Relaxed crystal structures

LiPN2 (I-42d), relaxed in r2SCAN:
{"group": "I-42d", "cell": {"a": 4.527, "c": 7.252}, "sites": [["P", "4a", 0, 0, 0], ["Li", "4b", 0, 0, 0.5], ["N", "8d", 0.1686, 0.25, 0.125]]}

Be2BPN4 (I-4), relaxed in r2SCAN:
{"group": "I-4", "cell": {"a": 3.903, "c": 7.585}, "sites": [["Be", "2a", 0, 0, 0], ["B", "2b", 0, 0, 0.5], ["Be", "2c", 0, 0.5, 0.25], ["P", "2d", 0, 0.5, 0.75], ["N", "8g", 0.276, 0.2576, 0.1222]]}

Be2PN3 (Imm2), relaxed in r2SCAN:
{"group": "Imm2", "cell": {"a": 2.779, "b": 8.42, "c": 3.98}, "sites": [["P", "2a", 0, 0, 0], ["Be", "4d", 0, 0.3281, 0.9703], ["N", "2b", 0, 0.5, 0.2479], ["N", "4d", 0, 0.1605, 0.2198]]}

Be2PN3 (Cc), relaxed in r2SCAN:
{"group": "Cc", "cell": {"a": 4.85, "b": 8.445, "c": 4.818, "beta": 108.9}, "sites": [["P", "4a", 0, 0.0883, 0], ["Be", "4a", 0.9785, 0.416, 0.9852], ["Be", "4a", 0.9923, 0.7445, 0.9833], ["N", "4a", 0.3512, 0.0834, 0.1075], ["N", "4a", 0.3726, 0.4251, 0.1284], ["N", "4a", 0.3668, 0.7419, 0.1066]]}

Be2PN3 (Cmc21), relaxed in r2SCAN:
{"group": "Cmc2_1", "cell": {"a": 2.782, "b": 14.635, "c": 4.591}, "sites": [["P", "4a", 0, 0.1168, 0.01], ["Be", "4a", 0, 0.4412, 0.9915], ["Be", "4a", 0, 0.7775, 0.0051], ["N", "4a", 0, 0.1101, 0.3623], ["N", "4a", 0, 0.4402, 0.3817], ["N", "4a", 0, 0.7818, 0.3848]]}

Be2PN3 (Cmc21), relaxed in HSE06:
{"group": "Cmc2_1", "cell": {"a": 2.774, "b": 14.596, "c": 4.577}, "sites": [["P", "4a", 0, 0.1167, 0.01], ["Be", "4a", 0, 0.4413, 0.992], ["Be", "4a", 0, 0.7775, 0.0053], ["N", "4a", 0, 0.1101, 0.3627], ["N", "4a", 0, 0.4402, 0.3824], ["N", "4a", 0, 0.7818, 0.3849]]}

Be2PN3 (Cc), relaxed in r2SCAN:
{"group": "Cc", "cell": {"a": 8.44, "b": 4.858, "c": 9.122, "beta": 89.88}, "sites": [["P", "4a", 0, 0.8311, 0.995], ["Be", "4a", 0.3433, 0.8326, 0.0032], ["Be", "4a", 0.6722, 0.8463, 0.0024], ["P", "4a", 0.1765, 0.0094, 0.2444], ["Be", "4a", 0.5047, -0.0076, 0.2522], ["Be", "4a", 0.8327, 0.0074, 0.2524], ["N", "4a", 0.0135, 0.8443, 0.1813], ["N", "4a", 0.3307, 0.8436, 0.1921], ["N", "4a", 0.6718, 0.8241, 0.1907], ["N", "4a", 0.1628, 0.0018, 0.4298], ["N", "4a", 0.505, 0.9856, 0.4424], ["N", "4a", 0.8455, 0.0021, 0.4418]]}

Be2PN3 (C2221), relaxed in r2SCAN:
{"group": "C222_1", "cell": {"a": 11.773, "b": 3.997, "c": 3.953}, "sites": [["P", "4a", 0.0884, 0, 0], ["Be", "4a", 0.4124, 0, 0], ["Be", "4a", 0.7504, 0, 0], ["N", "4b", 0, 0.2322, 0.25], ["N", "8c", 0.1629, 0.2433, 0.7645]]}
